Relaxed structures from a DFT study of C on Al's site next to Si on Al's site in Al2O3 (R-3c)

They can include metastable forms, forms that only their symmetry keeps from distorting, and reference structures, such as a clean host or a free molecule. Many lattices were held, and may come from another functional. Learned potentials proposed many of the starting structures, and made any amorphous part.

A supercell with the defect (30 Al, 1 C, 48 O and 1 Si atoms), relaxed in r2SCAN:
80
Lattice="4.7596 8.2438 0 9.5191 0 0 4.7596 -2.7479 -8.6642" pbc="T T T"
Al 9.491 -0.01 -8.375
Al 14.28 0 -8.431
Al 11.922 4.101 -8.375
Al 16.666 4.151 -8.375
O 5.688 -1.392 -7.592
O 10.385 -1.428 -7.557
O 7.824 -0.118 -7.597
O 12.61 -0.108 -7.592
O 10.247 1.464 -7.582
O 15.02 1.501 -7.592
O 12.849 2.712 -7.598
O 8.042 2.76 -7.582
O 10.269 4.021 -7.581
O 14.99 4.086 -7.557
O 12.702 5.586 -7.558
O 17.404 5.65 -7.597
Al 7.153 1.386 -6.747
Al 11.882 1.38 -6.748
Al 9.523 5.479 -6.747
Si 14.28 5.496 -6.534
Al 7.125 -1.361 -6.278
Al 11.919 -1.368 -6.277
Al 9.52 2.748 -6.338
Al 14.275 2.728 -6.278
O 8.783 -1.476 -5.572
O 13.545 4.221 -5.572
O 15.751 5.497 -5.571
O 4.052 -1.487 -5.423
O 6.402 0.129 -5.424
O 11.156 0.071 -5.387
O 8.592 1.37 -5.42
O 13.348 1.357 -5.423
O 11.178 2.631 -5.421
O 6.384 2.669 -5.386
O 8.792 4.241 -5.421
O 11.021 5.504 -5.385
Al 9.469 -0.111 -4.617
Al 4.76 0 -4.577
Al 12.021 4.134 -4.617
Al 7.07 4.221 -4.617
Al 7.141 1.399 -4.115
Al 11.877 1.362 -4.115
Al 9.542 5.482 -4.115
O 3.289 -0.016 -3.254
O 8.066 -0.01 -3.275
O 5.482 1.282 -3.253
O 12.633 2.869 -3.274
O 7.858 5.385 -3.274
O 10.269 6.979 -3.254
O 10.239 1.198 -3.244
O 7.816 2.902 -3.244
O 10.501 4.146 -3.243
O 5.533 4.301 -3.155
O 12.856 5.423 -3.156
O 14.927 6.765 -3.155
C 14.278 5.495 -2.669
Al 4.72 2.722 -2.366
Al 9.519 2.748 -2.434
Al 7.182 6.848 -2.366
Al 11.898 6.917 -2.366
Al 4.761 -0.001 -1.929
Al 9.509 0.044 -1.896
Al 7.184 4.11 -1.895
Al 11.868 4.089 -1.896
O 1.657 -0.132 -1.081
O 6.39 -0.088 -1.091
O 4.021 1.453 -1.091
O 8.769 1.519 -1.1
O 10.96 2.711 -1.099
O 6.2 2.753 -1.081
O 8.832 4.011 -1.1
O 11.185 5.62 -1.081
O 8.631 6.876 -1.091
O 3.941 3.887 -1.008
O 6.562 5.588 -1.009
O 13.299 7.01 -1.008
Al 4.76 5.495 -0.564
Al 2.391 1.359 -0.244
Al 7.123 1.372 -0.244
Al 9.528 5.512 -0.244

A supercell with the defect (30 Al, 1 C, 48 O and 1 Si atoms), relaxed in HSE06:
80
Lattice="4.7596 8.2438 0 9.5191 0 0 4.7596 -2.7479 -8.6642" pbc="T T T"
Al 9.491 -0.01 -8.371
Al 14.28 -0.001 -8.431
Al 11.922 4.102 -8.371
Al 16.665 4.151 -8.372
O 5.689 -1.392 -7.592
O 10.383 -1.432 -7.558
O 7.823 -0.119 -7.597
O 12.609 -0.109 -7.592
O 10.246 1.461 -7.579
O 15.019 1.502 -7.592
O 12.85 2.712 -7.598
O 8.039 2.762 -7.579
O 10.271 4.022 -7.579
O 14.987 4.09 -7.557
O 12.707 5.586 -7.558
O 17.404 5.652 -7.597
Al 7.152 1.387 -6.749
Al 11.882 1.379 -6.75
Al 9.524 5.479 -6.749
Si 14.28 5.495 -6.54
Al 7.127 -1.361 -6.278
Al 11.918 -1.369 -6.277
Al 9.52 2.748 -6.344
Al 14.274 2.729 -6.277
O 8.785 -1.477 -5.576
O 13.545 4.223 -5.576
O 15.75 5.496 -5.576
O 4.053 -1.488 -5.424
O 6.402 0.13 -5.424
O 11.154 0.068 -5.385
O 8.589 1.372 -5.421
O 13.347 1.356 -5.423
O 11.178 2.629 -5.422
O 6.382 2.671 -5.384
O 8.794 4.242 -5.422
O 11.025 5.503 -5.383
Al 9.465 -0.109 -4.623
Al 4.76 0 -4.578
Al 12.021 4.129 -4.623
Al 7.074 4.223 -4.624
Al 7.139 1.401 -4.115
Al 11.876 1.36 -4.115
Al 9.544 5.483 -4.115
O 3.288 -0.018 -3.255
O 8.067 -0.009 -3.277
O 5.48 1.284 -3.254
O 12.632 2.87 -3.276
O 7.858 5.384 -3.277
O 10.271 6.98 -3.254
O 10.238 1.196 -3.244
O 7.815 2.903 -3.245
O 10.503 4.146 -3.244
O 5.523 4.316 -3.142
O 12.873 5.424 -3.143
O 14.919 6.749 -3.143
C 14.279 5.495 -2.67
Al 4.718 2.724 -2.365
Al 9.519 2.748 -2.435
Al 7.181 6.845 -2.365
Al 11.901 6.918 -2.365
Al 4.761 -0.001 -1.928
Al 9.509 0.043 -1.895
Al 7.183 4.11 -1.895
Al 11.868 4.09 -1.895
O 1.658 -0.132 -1.081
O 6.391 -0.087 -1.092
O 4.021 1.453 -1.092
O 8.769 1.519 -1.101
O 10.959 2.711 -1.1
O 6.2 2.753 -1.081
O 8.832 4.01 -1.101
O 11.185 5.621 -1.082
O 8.632 6.875 -1.092
O 3.938 3.885 -1.006
O 6.565 5.588 -1.007
O 13.298 7.013 -1.006
Al 4.76 5.495 -0.585
Al 2.392 1.359 -0.246
Al 7.123 1.372 -0.247
Al 9.527 5.512 -0.246

A supercell with the defect (30 Al, 1 C, 48 O and 1 Si atoms), relaxed in PBEsol:
80
Lattice="4.7596 8.2438 0 9.5191 0 0 4.7596 -2.7479 -8.6642" pbc="T T T"
Al 9.492 -0.013 -8.372
Al 14.28 -0.001 -8.431
Al 11.924 4.103 -8.372
Al 16.663 4.152 -8.372
O 5.689 -1.394 -7.595
O 10.385 -1.431 -7.557
O 7.822 -0.119 -7.597
O 12.609 -0.108 -7.594
O 10.244 1.468 -7.586
O 15.02 1.503 -7.594
O 12.851 2.711 -7.597
O 8.046 2.76 -7.586
O 10.266 4.017 -7.586
O 14.986 4.088 -7.557
O 12.705 5.588 -7.557
O 17.404 5.653 -7.597
Al 11.881 1.38 -6.75
Al 7.153 1.387 -6.749
Al 9.524 5.477 -6.75
Si 14.28 5.496 -6.539
Al 7.125 -1.36 -6.276
Al 11.92 -1.367 -6.275
Al 9.52 2.748 -6.334
Al 14.275 2.727 -6.275
O 8.783 -1.479 -5.566
O 13.549 4.222 -5.566
O 15.749 5.499 -5.567
O 4.054 -1.489 -5.424
O 6.403 0.131 -5.424
O 11.157 0.073 -5.388
O 8.593 1.37 -5.419
O 13.346 1.357 -5.423
O 11.178 2.633 -5.421
O 6.386 2.666 -5.388
O 8.791 4.239 -5.421
O 11.019 5.503 -5.387
Al 9.471 -0.112 -4.617
Al 4.76 0 -4.579
Al 12.021 4.136 -4.617
Al 7.068 4.22 -4.618
Al 7.142 1.397 -4.113
Al 11.878 1.364 -4.113
Al 9.54 5.483 -4.113
O 3.289 -0.016 -3.255
O 8.067 -0.01 -3.275
O 5.481 1.282 -3.254
O 12.632 2.87 -3.273
O 7.858 5.384 -3.274
O 10.269 6.98 -3.255
O 10.238 1.193 -3.247
O 7.812 2.905 -3.248
O 10.505 4.147 -3.247
O 5.529 4.311 -3.155
O 12.865 5.421 -3.156
O 14.92 6.757 -3.156
C 14.279 5.495 -2.67
Al 4.721 2.725 -2.367
Al 9.519 2.748 -2.44
Al 7.178 6.847 -2.367
Al 11.9 6.914 -2.367
Al 4.761 -0.001 -1.929
Al 9.508 0.041 -1.894
Al 7.182 4.112 -1.893
Al 11.87 4.09 -1.893
O 1.658 -0.133 -1.081
O 6.39 -0.09 -1.09
O 4.024 1.454 -1.089
O 8.768 1.522 -1.104
O 10.958 2.709 -1.102
O 6.198 2.754 -1.081
O 8.835 4.01 -1.103
O 11.187 5.622 -1.082
O 8.63 6.877 -1.09
O 3.938 3.883 -1.005
O 6.567 5.588 -1.005
O 13.297 7.014 -1.004
Al 4.76 5.495 -0.559
Al 2.391 1.359 -0.247
Al 7.123 1.372 -0.247
Al 9.527 5.512 -0.247

A supercell with the defect (30 Al, 1 C, 48 O and 1 Si atoms), relaxed in RPBE:
80
Lattice="4.7596 8.2438 0 9.5191 0 0 4.7596 -2.7479 -8.6642" pbc="T T T"
Al 9.492 -0.012 -8.371
Al 14.28 0 -8.431
Al 11.924 4.103 -8.371
Al 16.663 4.152 -8.371
O 5.684 -1.393 -7.594
O 10.382 -1.431 -7.556
O 7.824 -0.116 -7.595
O 12.611 -0.104 -7.593
O 10.246 1.465 -7.586
O 15.022 1.499 -7.593
O 12.847 2.712 -7.596
O 8.042 2.76 -7.586
O 10.268 4.02 -7.585
O 14.989 4.091 -7.556
O 12.707 5.585 -7.556
O 17.405 5.649 -7.595
Al 7.154 1.387 -6.748
Al 11.88 1.38 -6.749
Al 9.524 5.477 -6.748
Si 14.28 5.496 -6.533
Al 7.125 -1.361 -6.274
Al 11.919 -1.367 -6.274
Al 9.52 2.748 -6.335
Al 14.276 2.728 -6.274
O 8.78 -1.48 -5.559
O 13.551 4.22 -5.559
O 15.75 5.502 -5.559
O 4.051 -1.485 -5.423
O 6.401 0.127 -5.423
O 11.154 0.07 -5.388
O 8.599 1.37 -5.419
O 13.35 1.357 -5.422
O 11.175 2.637 -5.42
O 6.385 2.67 -5.387
O 8.788 4.235 -5.42
O 11.022 5.502 -5.386
Al 9.472 -0.112 -4.616
Al 4.76 0 -4.578
Al 12.021 4.137 -4.616
Al 7.068 4.219 -4.617
Al 7.143 1.397 -4.113
Al 11.878 1.365 -4.113
Al 9.539 5.482 -4.113
O 3.284 -0.016 -3.255
O 8.064 -0.01 -3.275
O 5.484 1.286 -3.254
O 12.634 2.867 -3.274
O 7.859 5.387 -3.274
O 10.271 6.976 -3.255
O 10.24 1.2 -3.247
O 7.817 2.9 -3.247
O 10.499 4.145 -3.247
O 5.53 4.3 -3.169
O 12.856 5.426 -3.169
O 14.929 6.763 -3.17
C 14.279 5.495 -2.675
Al 4.722 2.725 -2.368
Al 9.519 2.748 -2.441
Al 7.178 6.848 -2.369
Al 11.9 6.913 -2.369
Al 4.761 -0.001 -1.929
Al 9.509 0.043 -1.895
Al 7.184 4.11 -1.895
Al 11.868 4.089 -1.895
O 1.655 -0.131 -1.082
O 6.389 -0.087 -1.09
O 4.021 1.451 -1.089
O 8.765 1.519 -1.103
O 10.962 2.708 -1.102
O 6.202 2.754 -1.082
O 8.834 4.014 -1.103
O 11.186 5.618 -1.082
O 8.633 6.877 -1.09
O 3.936 3.888 -1.004
O 6.564 5.583 -1.004
O 13.303 7.014 -1.004
Al 4.76 5.495 -0.562
Al 2.391 1.359 -0.246
Al 7.123 1.372 -0.246
Al 9.528 5.512 -0.246
